Relaxed structures: amorphous SiO2/HfO2 with an oxide layer of 50% Ce and 50% La

Each slab has the added oxide between SiO2 below and HfO2 above. Learned potentials melted, quenched and relaxed it. DFT then relaxed only its middle, for up to 12 steps.

A slab (Ce4Hf24La4O110Si24), relaxed in r2SCAN:
166
Lattice="10.5 0 0 0 10.5 0 0 0 30" pbc="T T F"
O 3.78 10.468 5.478
O 1.109 0.936 5.557
O 6.567 9.819 5.737
O 9.047 0.356 5.768
O 8.426 7.992 5.895
Si 2.573 0.771 6.238
Si 8.095 9.594 6.269
Si 10.237 1.318 6.392
O 10.096 2.97 6.402
O 6.473 6.124 6.394
Si 5.128 10.182 6.402
O 3.135 2.263 6.576
O 8.878 5.301 6.641
Si 7.968 6.648 6.751
O 5.051 3.951 6.922
O 5.435 1.147 7.084
O 4.681 8.892 7.288
Si 4.541 2.48 7.373
Si 9.962 4.317 7.364
Si 5.628 5.337 7.545
O 0.673 5.413 7.644
O 2.347 10.496 7.673
O 10.433 0.871 7.947
O 8.275 9.634 7.882
O 2.32 7.533 8.062
O 4.578 6.407 8.152
O 7.896 7.128 8.32
Si 3.906 7.888 8.301
Si 0.96 6.769 8.538
O 10.276 7.886 8.525
O 6.603 4.826 8.743
Si 1.273 0.52 8.778
O 9.624 3.639 8.811
Si 8.754 8.41 8.834
O 4.354 2.448 8.979
O 7.128 2.41 9.512
O 2.042 1.634 9.701
Si 8.512 3.229 9.929
O 4.217 8.175 9.889
O 1.024 6.186 10.044
Si 5.571 2.469 10.115
O 0.94 10.112 10.111
O 8.567 8.99 10.301
Si 6.539 5.048 10.357
O 8.045 4.587 10.757
O 5.981 6.461 10.836
O 5.513 3.907 10.933
Si 1.965 0.606 11.01
O 9.291 2.28 10.965
O 3.386 5.831 11.047
Si 4.465 7.038 11.097
O 5.373 1.427 11.306
Si 1.801 5.752 11.376
O 3.084 10.164 11.586
O 1.393 4.238 11.828
Si 8.68 9.267 11.9
O 1.601 1.581 12.236
Ce 5.147 9.848 12.185
O 9.335 0.194 12.431
O 9.695 8.161 12.438
Si 9.062 1.781 12.486
O 4.435 7.794 12.492
O 7.201 9.23 12.466
O 1.439 6.799 12.55
Si 1.244 3.006 12.854
O 7.758 2.288 13.268
O 10.204 2.676 13.345
Si 0.05 7.14 13.329
O 9.723 5.802 13.582
La 5.427 2.683 13.744
O 4.843 0.239 14.013
O 2.151 3.239 14.165
O 6.816 4.789 14.359
Ce 8.744 4.24 14.597
O 0.387 7.897 14.717
O 4.3 4.399 15.014
La 2.529 8.92 15.236
Si 2.725 4.287 15.329
O 2.026 5.724 15.345
O 7.445 8.618 15.433
O 0.471 0.193 15.808
O 4.551 7.905 15.757
O 5.982 1.901 15.859
Ce 9.3 9.186 15.919
O 10.42 4.195 16.054
La 5.672 6.03 16.108
La 5.69 9.893 16.263
O 8.169 0.711 16.623
O 3.335 0.073 16.651
O 2.525 3.487 16.729
O 7.91 3.538 16.652
Ce 0.63 2.054 16.849
Si 7.257 2.074 16.792
Hf 0.584 6.116 16.78
O 9.268 7.137 16.775
O 1.758 7.815 17.151
O 1.809 5.561 18.334
O 7.122 5.729 18.296
O 6.999 1.997 18.41
O 9.532 2.181 18.405
O 4.344 5.686 18.407
O 7.203 9.136 18.41
O 9.701 9.241 18.373
O 1.827 1.834 18.543
O 9.766 5.503 18.479
O 4.502 9.045 18.479
Hf 3.272 0.404 18.61
O 4.383 2.195 18.581
Hf 8.35 7.363 18.738
Hf 3.032 3.809 18.831
Hf 8.432 3.937 18.84
Hf 2.948 7.461 18.837
Hf 8.443 0.382 18.952
O 2.046 9.493 19.294
Hf 5.684 5.652 20.01
Hf 5.684 2.14 20.116
O 6.84 3.892 20.099
Hf 0.53 5.402 20.147
Hf 0.328 9.025 20.126
Hf 5.763 9.105 20.08
O 1.531 7.25 20.224
O 6.85 7.355 20.211
O 6.896 0.383 20.284
O 1.761 3.922 20.272
O 9.507 7.408 20.406
O 9.629 0.162 20.515
O 4.355 0.37 20.462
O 4.377 3.929 20.478
O 9.443 4.103 20.535
O 4.313 7.371 20.492
O 0.229 2.125 22.187
O 5.482 2.125 22.192
O 0.232 5.621 22.185
O 5.481 5.626 22.193
O 0.231 9.122 22.187
O 5.485 9.122 22.191
O 2.957 2.128 22.389
O 8.202 2.126 22.38
O 2.955 5.628 22.387
O 8.204 5.629 22.38
O 2.954 9.129 22.389
O 8.206 9.126 22.381
Hf 4.07 0.378 22.68
Hf 9.319 0.378 22.669
Hf 4.071 3.879 22.677
Hf 9.319 3.877 22.667
Hf 4.068 7.38 22.679
Hf 9.32 7.377 22.668
Hf 1.483 2.126 23.773
Hf 6.736 2.124 23.775
Hf 1.482 5.625 23.773
Hf 6.738 5.627 23.774
Hf 1.481 9.126 23.774
Hf 6.738 9.123 23.775
O 0.19 0.376 24.142
O 5.444 0.376 24.149
O 0.189 3.877 24.141
O 5.443 3.879 24.15
O 0.189 7.377 24.142
O 5.442 7.381 24.149
O 2.63 0.378 24.204
O 7.885 0.375 24.196
O 2.631 3.877 24.201
O 7.883 3.877 24.193
O 2.628 7.377 24.202
O 7.886 7.375 24.198

A slab (Ce4Hf24La4O110Si24), relaxed in r2SCAN:
166
Lattice="10.5 0 0 0 10.5 0 0 0 30" pbc="T T F"
O 2.121 7.28 5.442
O 0.8 4.905 5.458
O 3.674 9.359 5.747
O 0.813 2.128 5.804
O 10.127 7.461 5.813
O 4.831 1.484 5.852
O 3.021 3.514 5.919
Si 0.868 6.426 6.026
O 6.137 9.443 6.083
Si 1.425 3.586 6.207
O 0.05 10.174 6.216
Si 4.831 10.38 6.326
Si 3.241 7.932 6.414
Si 4.372 2.923 6.607
O 5.405 4.219 6.592
O 4.287 6.705 6.598
O 6.742 6.724 6.835
Si 9.913 8.779 6.767
Si 0.687 0.964 6.953
O 8.355 8.876 6.997
Si 6.857 8.357 7.079
Si 5.452 5.758 7.205
O 1.055 6.288 7.644
O 2.126 0.716 7.696
O 1.073 3.748 7.782
O 2.691 8.242 7.931
O 4.603 10.493 7.918
O 10.264 1.556 8.177
O 4.023 2.496 8.15
O 0.096 8.623 8.229
Si 3.498 0.993 8.548
Si 1.317 7.613 8.534
O 6.269 8.581 8.565
O 5.309 5.519 8.812
Si 0.381 2.865 8.936
O 9.774 3.749 9.684
O 8.049 10.482 9.765
Si 6.909 9.285 9.879
O 3.429 0.547 10.107
O 1.407 2.269 10.051
O 1.318 7.338 10.116
Si 4.992 5.601 10.379
O 8.425 5.683 10.515
O 3.498 6.113 10.55
O 7.89 8.206 10.576
O 0.311 10.219 10.675
O 5.676 9.759 10.786
Si 9.194 0.047 10.925
Si 8.926 4.214 10.98
Si 0.781 1.243 11.131
O 5.074 4.153 11.099
O 7.556 3.322 11.22
O 6.019 6.584 11.166
Si 2.526 7.218 11.188
O 3.288 8.63 11.248
Si 4.119 10.02 11.2
O 9.651 1.642 11.288
Si 7.625 6.808 11.326
Si 6.22 3.7 12.131
O 9.586 4.237 12.445
O 8.612 10.146 12.376
O 1.524 1.388 12.534
O 2.007 6.647 12.621
O 4.085 0.145 12.653
O 5.974 2.28 12.844
O 8.191 6.977 12.825
O 1.967 3.979 12.86
O 6.65 4.739 13.287
La 8.264 1.861 13.367
Si 1.642 2.59 13.633
Si 2.357 5.395 13.63
O 3.891 5.38 14.117
Ce 7.875 8.831 14.135
La 9.558 5.585 14.346
Ce 4.753 1.131 14.405
O 0.175 2.568 14.415
O 6.886 0.23 14.477
O 2.769 2.313 14.738
O 6.156 7.639 14.715
O 9.774 7.966 14.843
O 1.392 5.37 14.941
Hf 5.746 5.686 14.957
O 9.805 0.297 15.452
O 5.423 3.542 15.638
O 4.283 10.247 15.711
Si 10.06 1.865 15.821
O 8.609 2.647 15.795
O 7.6 5.371 16.007
La 3.211 4.056 16.48
Hf 9.876 9.043 16.613
O 4.72 6.276 16.667
O 8.015 8.642 16.677
La 5.433 8.739 16.831
O 0.55 2.079 17.036
Hf 6.959 3.384 16.973
O 0.021 7.439 17.643
O 6.632 1.744 17.958
Ce 8.486 6.335 18.127
O 2.953 2.443 18.268
O 5.532 4.367 18.302
O 10.309 10.169 18.339
O 8.061 4.152 18.486
O 2.859 10.259 18.537
O 2.813 5.097 18.564
O 10.283 5.118 18.616
O 3.039 7.597 18.588
Hf 1.379 1.067 18.653
O 6.492 7.044 18.694
Hf 4.588 6.262 18.837
O 6.352 9.719 18.771
Hf 1.301 6.461 19.042
Hf 6.501 1.03 19.802
O 8.656 7.872 19.834
O 0.814 2.583 19.903
Ce 3.099 3.444 20.116
Hf 9.739 3.828 20.142
Hf 6.574 4.049 20.116
Hf 3.106 9.119 20.113
Hf 10.024 9.309 20.202
O 5.209 2.53 20.305
O 4.754 7.816 20.337
O 1.134 8.037 20.263
Hf 6.662 8.519 20.264
O 8.008 2.535 20.357
O 1.251 0.053 20.608
O 4.782 5.173 20.614
O 8.111 10.308 20.648
O 1.198 5.194 20.674
O 8.225 5.266 20.677
O 4.828 10.432 20.692
O 2.991 4.023 22.286
O 6.488 4.025 22.288
O 9.99 4.02 22.29
O 2.99 9.271 22.302
O 6.488 9.273 22.302
O 9.989 9.269 22.3
O 2.99 1.298 22.489
O 6.493 1.298 22.491
O 9.991 1.292 22.494
O 2.99 6.55 22.486
O 6.495 6.55 22.491
O 9.992 6.548 22.487
Hf 1.242 0.183 22.785
Hf 4.741 0.185 22.785
Hf 8.239 0.183 22.787
Hf 1.241 5.435 22.771
Hf 4.741 5.438 22.771
Hf 8.243 5.435 22.775
Hf 2.992 2.774 23.871
Hf 6.491 2.773 23.872
Hf 9.992 2.769 23.873
Hf 2.991 8.016 23.881
Hf 6.493 8.018 23.883
Hf 9.992 8.016 23.881
O 1.244 4.064 24.242
O 4.737 4.066 24.242
O 8.237 4.062 24.244
O 1.242 1.625 24.303
O 4.741 1.627 24.302
O 8.241 1.624 24.307
O 1.24 6.87 24.302
O 4.741 6.871 24.301
O 8.246 6.869 24.305
O 1.241 9.311 24.257
O 4.74 9.311 24.257
O 8.236 9.31 24.258

A slab (Ce4Hf24La4O110Si24), relaxed in r2SCAN:
166
Lattice="10.5 0 0 0 10.5 0 0 0 30" pbc="T T F"
O 8.537 1.519 5.475
O 7.627 9.33 5.511
O 7.318 6.586 5.577
O 8.149 4.062 5.75
O 9.685 7.836 5.707
O 0.241 3.421 5.817
O 1.026 5.926 5.981
Si 9.214 2.897 6.134
O 5.529 4.662 6.121
Si 8.112 7.9 6.141
Si 7.677 0.293 6.205
Si 7.079 5.138 6.311
O 2.837 4.144 6.369
O 6.146 0.677 6.639
Si 1.261 4.443 6.618
Si 0.442 7.311 6.559
O 1.574 8.473 6.825
Si 4.309 4.074 7.047
O 4.557 2.524 7.359
O 8.451 0.153 7.623
O 9.367 2.627 7.732
O 7.882 7.853 7.762
O 7.405 5.312 7.903
Si 5.653 1.527 7.958
O 10.353 6.924 8.01
O 3.285 7.091 8.123
O 0.984 4.418 8.238
Si 2.449 8.462 8.209
Si 8.473 1.536 8.492
O 4.376 4.827 8.482
O 7.002 2.208 8.561
O 3.362 9.729 8.557
Si 7.291 6.694 8.751
O 5.745 7.101 8.899
Si 4.351 6.326 9.057
O 5.21 0.676 9.247
Si 0.266 7.331 9.502
O 1.49 8.368 9.512
Si 3.768 0.181 9.799
Si 0.556 4.468 9.814
O 9.04 1.182 9.947
O 2.836 1.51 9.884
O 9.487 4.123 10.217
O 7.935 6.304 10.171
O 9.623 8.212 10.227
O 0.67 6.019 10.323
O 3.947 6.512 10.607
O 1.598 3.618 10.688
Si 2.884 2.675 11.023
O 4.332 3.455 10.973
Si 8.298 4.939 11.003
O 3.8 9.918 11.206
O 6.943 4.102 11.27
Si 9.255 0.806 11.459
Si 9.812 8.941 11.619
O 0.095 10.356 11.602
O 8.307 9.77 11.805
Si 5.59 3.536 12.019
O 8.883 5.52 12.413
La 3.931 7.931 12.355
O 8.963 1.897 12.52
O 2.78 2.01 12.487
O 5.849 2.086 12.693
O 10.162 7.899 12.783
O 5.747 9.383 12.915
Si 7.303 9.3 13.142
O 5.175 4.6 13.218
Si 9.049 6.808 13.356
O 7.695 7.722 13.357
Ce 4.212 0.847 13.57
O 3.103 9.428 14.054
O 7.84 10.272 14.277
Hf 8.672 1.736 14.532
Si 4.803 4.35 14.806
O 9.521 6.349 14.815
O 9.007 3.697 15.028
O 4.228 2.868 15.07
O 10.249 1.116 15.323
O 3.883 5.61 15.332
Si 9.833 4.934 15.648
O 4.629 0.355 15.714
O 6.158 4.716 15.704
O 0.916 4.813 15.77
O 7.288 1.79 15.974
O 4.856 8.158 16.058
Hf 3.141 9.198 16.105
O 1.874 7.657 16.322
O 2.032 0.505 16.46
La 6.737 9.786 16.531
Hf 2.345 5.759 16.823
Hf 5.664 6.458 16.756
O 7.328 7.485 16.812
O 9.066 9.813 17.026
O 9.144 5.195 17.104
Hf 0.088 0.633 17.232
Ce 3.667 1.743 17.192
Ce 7.623 3.492 17.222
O 3.22 3.844 17.479
La 9.743 7.662 17.502
O 9.34 2.106 17.932
O 3.76 9.876 18.05
O 3.989 6.212 18.103
O 5.889 2.64 18.282
O 6.304 5.28 18.382
O 1.15 6.094 18.508
O 0.621 9.532 18.517
O 6.238 9.665 18.829
O 1.166 1.95 18.877
Hf 4.454 4.384 19.037
O 3.988 2.351 19.578
O 8.516 7.716 19.562
O 8.037 3.542 19.762
Hf 9.684 2.313 19.91
Hf 4.394 9.453 19.888
O 8.043 1.069 20.246
O 2.853 8.04 20.185
Hf 6.34 2.238 20.259
O 2.868 4.518 20.343
La 7.527 5.77 20.294
Hf 1.844 6.29 20.317
Ce 7.578 9.412 20.392
Hf 1.268 9.478 20.358
O 2.824 0.257 20.544
Hf 2.217 2.361 20.479
O 0.271 3.766 20.846
O 5.614 4.103 20.827
O 5.669 7.925 20.797
O 5.516 0.47 20.908
O 0.142 0.66 20.921
O 0.385 7.622 20.92
O 1.525 2.355 22.533
O 6.773 2.36 22.512
O 1.524 5.86 22.536
O 6.771 5.864 22.515
O 1.525 9.362 22.534
O 6.77 9.371 22.511
O 4.244 2.362 22.716
O 9.498 2.357 22.72
O 4.241 5.864 22.712
O 9.498 5.861 22.723
O 4.241 9.363 22.714
O 9.497 9.36 22.718
Hf 0.116 0.608 23.015
Hf 5.361 0.613 22.995
Hf 0.113 4.108 23.017
Hf 5.359 4.113 22.996
Hf 0.114 7.611 23.017
Hf 5.358 7.615 22.993
Hf 2.78 2.359 24.115
Hf 8.021 2.358 24.101
Hf 2.78 5.861 24.115
Hf 8.021 5.861 24.102
Hf 2.78 9.361 24.116
Hf 8.021 9.362 24.099
O 1.484 0.613 24.492
O 3.929 0.61 24.532
O 6.728 0.617 24.471
O 9.171 0.608 24.534
O 1.483 4.11 24.492
O 3.927 4.112 24.53
O 6.728 4.115 24.469
O 9.167 4.108 24.533
O 1.484 7.612 24.492
O 3.928 7.611 24.531
O 6.728 7.62 24.465
O 9.168 7.612 24.535

A slab (Ce4Hf24La4O110Si24), relaxed in r2SCAN:
166
Lattice="10.5 0 0 0 10.5 0 0 0 29" pbc="T T F"
O 0.289 7.352 5.04
O 8.168 8.371 5.038
O 7.539 0.433 5.198
O 8.546 5.795 5.247
O 2.95 8.216 5.245
O 5.524 9.154 5.169
O 7.878 3.098 5.574
Si 9.219 7.242 5.572
Si 7.068 9.426 5.64
O 3.415 0.221 5.9
O 10.325 4.081 5.945
Si 4.06 9.236 5.899
O 9.895 1.526 5.967
Si 1.636 7.568 5.966
Si 8.265 1.59 6.075
O 1.94 2.366 6.093
Si 8.732 4.411 6.066
Si 0.412 2.685 6.51
O 2.099 6.208 6.739
Si 2.875 1.327 6.944
O 9.375 7.399 7.19
O 1.203 8.597 7.156
O 7.112 9.356 7.272
O 4.313 8.902 7.45
O 4.19 2.051 7.59
O 8.316 4.594 7.61
O 7.849 1.303 7.654
O 9.588 9.929 7.904
Si 10.303 8.498 7.953
O 1.874 0.763 8.134
O 0.317 2.795 8.138
O 5.764 4.244 8.139
O 3.12 4.274 8.164
Si 2.657 5.803 8.213
O 6.443 6.764 8.195
Si 8.041 10.284 8.239
Si 7.005 5.209 8.446
Si 5.096 7.787 8.42
Si 4.426 3.384 8.492
O 3.954 6.67 8.669
Si 0.989 1.645 9.188
O 1.503 5.945 9.373
O 0.004 8.083 9.48
O 5.399 8.822 9.604
O 0.016 0.552 9.825
O 8.003 10.344 9.863
O 4.398 2.861 9.994
O 7.506 4.872 9.968
Si 0.822 7.051 10.414
O 1.479 2.492 10.469
Si 9.242 0.498 10.841
La 10.149 4.016 10.832
O 5.656 0.678 10.935
Si 5.248 9.614 11.002
O 1.956 7.806 11.248
Si 4.998 2.146 11.304
O 9.069 2.026 11.357
O 10.298 6.293 11.368
Si 6.855 4.679 11.489
O 5.778 5.907 11.549
O 3.722 9.626 11.573
O 6.129 3.247 11.766
O 6.109 8.546 11.916
O 9.649 9.944 11.977
O 8.148 4.784 12.431
Si 2.857 8.502 12.385
O 3.929 1.932 12.479
Si 5.526 7.149 12.573
O 3.955 7.391 12.886
La 8.598 8.2 12.968
Ce 1.56 1.448 13.105
O 0.837 3.563 13.187
O 2.023 9.164 13.598
O 7.45 9.837 13.759
O 6.369 6.891 13.895
O 4.142 4.49 14.031
O 7.271 2.012 14.124
La 8.957 3.653 14.364
Ce 4.993 2.627 14.631
Si 7.071 0.514 14.741
O 0.029 1.315 14.741
O 2.623 2.189 14.679
Hf 2.142 4.236 14.795
O 2.314 6.26 14.796
O 10.007 7.286 14.758
O 5.486 0.556 15.196
La 4.961 6.118 15.605
Ce 1.549 7.903 15.621
O 6.202 3.961 15.867
O 8.341 5.484 15.932
O 0.58 4.296 16.019
O 8.006 0.313 16.078
Si 9.1 6.894 16.089
O 7.955 8.034 16.152
O 3.447 8.136 16.367
O 3.425 4.079 16.464
Hf 9.863 1.301 16.617
O 8.654 2.831 16.561
O 10.144 6.984 17.34
Hf 7.474 4.171 17.497
Hf 7.584 9.369 17.549
O 9.607 10.159 17.794
O 2.48 0.246 17.867
Ce 4.189 9.606 17.926
O 6.092 0.225 17.993
O 0.498 2.242 17.955
Hf 0.658 4.273 18.044
O 5.649 5.412 17.991
O 5.977 8.113 17.992
O 2.253 5.825 18.051
Hf 3.842 4.294 18.4
O 9.249 4.785 18.443
O 4.367 2.439 18.822
O 7.008 2.978 18.962
O 8.365 8.297 19.147
O 2.161 3.5 19.256
Hf 2.391 1.496 19.456
Hf 9.401 6.567 19.479
Hf 5.722 6.796 19.527
O 3.877 8.033 19.469
Hf 6.042 1.439 19.594
Hf 2.165 7.007 19.685
O 0.483 8.151 19.692
Hf 9.67 9.806 19.724
O 7.523 5.923 20.043
O 7.779 0.24 20.078
O 4.129 0.338 20.069
O 0.778 0.392 20.141
O 0.632 5.564 20.064
O 4.116 5.568 20.083
O 2.414 1.606 21.742
O 5.91 1.603 21.741
O 9.413 1.601 21.741
O 2.406 6.854 21.737
O 5.913 6.852 21.739
O 9.415 6.851 21.739
O 2.411 4.328 21.932
O 5.913 4.326 21.932
O 9.413 4.323 21.928
O 2.413 9.58 21.933
O 5.912 9.576 21.931
O 9.413 9.575 21.93
Hf 0.663 0.196 22.224
Hf 4.163 0.197 22.225
Hf 7.663 0.194 22.223
Hf 0.661 5.445 22.221
Hf 4.162 5.444 22.22
Hf 7.664 5.443 22.221
Hf 2.412 2.86 23.325
Hf 5.912 2.858 23.324
Hf 9.412 2.859 23.323
Hf 2.411 8.108 23.321
Hf 5.912 8.109 23.32
Hf 9.413 8.108 23.322
O 0.663 1.568 23.696
O 4.163 1.569 23.697
O 7.662 1.567 23.693
O 0.662 6.817 23.695
O 4.158 6.818 23.688
O 7.664 6.817 23.691
O 7.661 9.258 23.75
O 0.66 4.01 23.75
O 4.162 4.01 23.75
O 7.664 4.009 23.751
O 0.661 9.259 23.751
O 4.163 9.258 23.75

A slab (Ce4Hf24La4O110Si24), relaxed in r2SCAN:
166
Lattice="10.5 0 0 0 10.5 0 0 0 30" pbc="T T F"
O 8.62 4.161 5.404
O 5.714 4.137 5.597
O 0.747 5.16 5.562
O 2.702 7.331 5.69
O 5.277 7.773 5.876
O 3.892 2.138 6.024
O 7.341 6.293 6.013
Si 7.195 4.681 6.075
Si 10.064 4.243 6.224
O 3.81 9.864 6.201
O 3.202 4.806 6.313
Si 2.022 5.938 6.279
Si 4.367 3.67 6.447
Si 3.845 8.242 6.444
O 0.061 2.708 6.573
Si 6.628 7.547 6.73
O 7.486 8.92 6.662
O 9.301 0.423 6.843
Si 3.911 0.792 6.982
Si 8.727 9.537 7.494
O 7.202 4.192 7.613
O 9.757 8.275 7.576
Si 9.943 1.676 7.697
O 9.688 4.899 7.675
O 1.394 6.51 7.662
O 2.667 0.768 7.993
O 5.21 1.019 7.978
O 4.679 3.568 8.036
O 3.847 7.892 8.048
O 6.277 7.185 8.297
Si 0.535 7.675 8.382
Si 8.517 4.153 8.532
O 8.979 2.593 8.649
O 1.433 8.998 8.626
O 0.371 0.977 8.829
O 8.257 10.079 8.944
Si 1.675 0.043 9.03
Si 5.148 2.332 8.965
Si 4.896 7.31 9.155
O 4.376 5.916 9.776
O 0.123 7.022 9.807
O 6.432 2.472 9.879
O 3.869 2.238 9.98
O 8.312 4.645 10.076
O 5.138 8.34 10.373
O 2.063 0.115 10.602
Si 8.437 10.112 10.597
O 2.045 5.651 11.005
O 8.54 8.604 11.124
O 7.033 0.264 11.187
O 9.638 0.536 11.207
Si 3.638 5.655 11.2
Si 0.886 6.788 11.22
Si 6.598 1.788 11.363
Si 3.852 2.628 11.531
O 1.661 8.175 11.542
Si 8.613 3.999 11.552
O 10.181 3.503 11.66
O 4.135 4.234 11.811
Si 2.234 9.611 11.9
O 7.727 2.716 11.996
Si 4.851 8.264 11.973
Hf 0.529 1.622 12.184
O 5.184 1.923 12.187
O 2.469 2.33 12.242
O 4.117 6.806 12.232
O 3.788 9.459 12.308
O 10.458 6.378 12.446
O 8.434 4.979 12.837
Ce 8.377 7.546 12.989
O 6.072 8.308 12.986
O 1.398 10.384 13.039
Hf 10.393 4.428 13.698
O 0.246 2.404 13.941
O 1.635 5.206 14.213
O 9.301 8.833 14.159
Ce 3.885 3.865 14.64
O 7.502 6.949 15.006
O 2.978 8.39 15.208
O 5.744 3.651 15.302
La 5.299 7.93 15.333
O 3.968 5.918 15.369
Ce 1.36 9.839 15.384
O 9.666 4.295 15.503
Hf 2.043 6.56 15.611
O 2.545 3.002 15.839
O 0.568 7.916 15.973
La 7.489 4.917 16.144
O 10.265 0.3 16.218
O 6.579 9.685 16.361
La 8.843 8.528 16.48
La 0.548 2.504 16.718
O 2.406 0.549 16.968
O 1.802 5.656 17.316
O 5.809 6.559 17.286
Si 6.452 0.206 17.601
O 8.729 6.437 17.556
O 4.971 0.833 17.715
O 7.695 1.281 17.712
Si 3.435 0.456 18.208
O 3.521 9.419 18.739
O 9.896 9.324 18.784
O 10.36 4.256 18.91
Ce 5.055 5.747 18.944
O 6.975 9.793 18.915
O 3.449 4.163 18.999
O 7.137 4.553 18.981
O 0.03 1.639 19.128
Hf 8.874 0.522 19.202
Hf 1.717 5.359 19.22
Hf 8.902 5.754 19.332
O 2.957 1.429 19.429
O 3.019 6.756 19.792
O 0.265 6.643 19.901
O 5.423 7.41 20.238
O 5.455 2.03 20.292
O 8.352 7.345 20.409
Hf 3.686 2.9 20.525
Hf 10.278 3.05 20.54
Hf 10.312 8.474 20.519
Hf 3.528 8.57 20.502
O 8.462 1.964 20.582
Hf 6.893 3.267 20.591
Hf 6.847 8.718 20.619
O 1.642 3.996 20.944
O 1.636 9.298 21.014
O 8.777 4.45 21.073
O 5.192 4.469 21.056
O 8.711 9.825 21.051
O 5.131 9.73 21.151
O 3.416 3.205 22.704
O 6.924 3.2 22.707
O 10.418 3.2 22.707
O 6.929 8.448 22.715
O 10.421 8.449 22.715
O 3.42 8.453 22.712
O 3.418 0.479 22.904
O 6.921 0.475 22.909
O 10.417 0.477 22.91
O 3.421 5.731 22.9
O 6.921 5.728 22.904
O 10.419 5.727 22.908
Hf 1.67 4.617 23.188
Hf 5.17 4.618 23.188
Hf 8.67 4.614 23.192
Hf 1.667 9.865 23.197
Hf 5.168 9.866 23.196
Hf 8.67 9.863 23.201
Hf 3.417 1.955 24.289
Hf 6.919 1.952 24.293
Hf 10.417 1.954 24.295
Hf 3.422 7.201 24.294
Hf 6.923 7.199 24.298
Hf 10.421 7.2 24.299
O 1.668 0.809 24.719
O 5.166 0.808 24.717
O 8.667 0.806 24.723
O 1.667 3.249 24.663
O 5.166 3.248 24.659
O 8.668 3.248 24.668
O 1.674 6.054 24.716
O 5.17 6.055 24.715
O 8.669 6.053 24.72
O 1.669 8.497 24.671
O 5.171 8.497 24.668
O 8.673 8.495 24.677
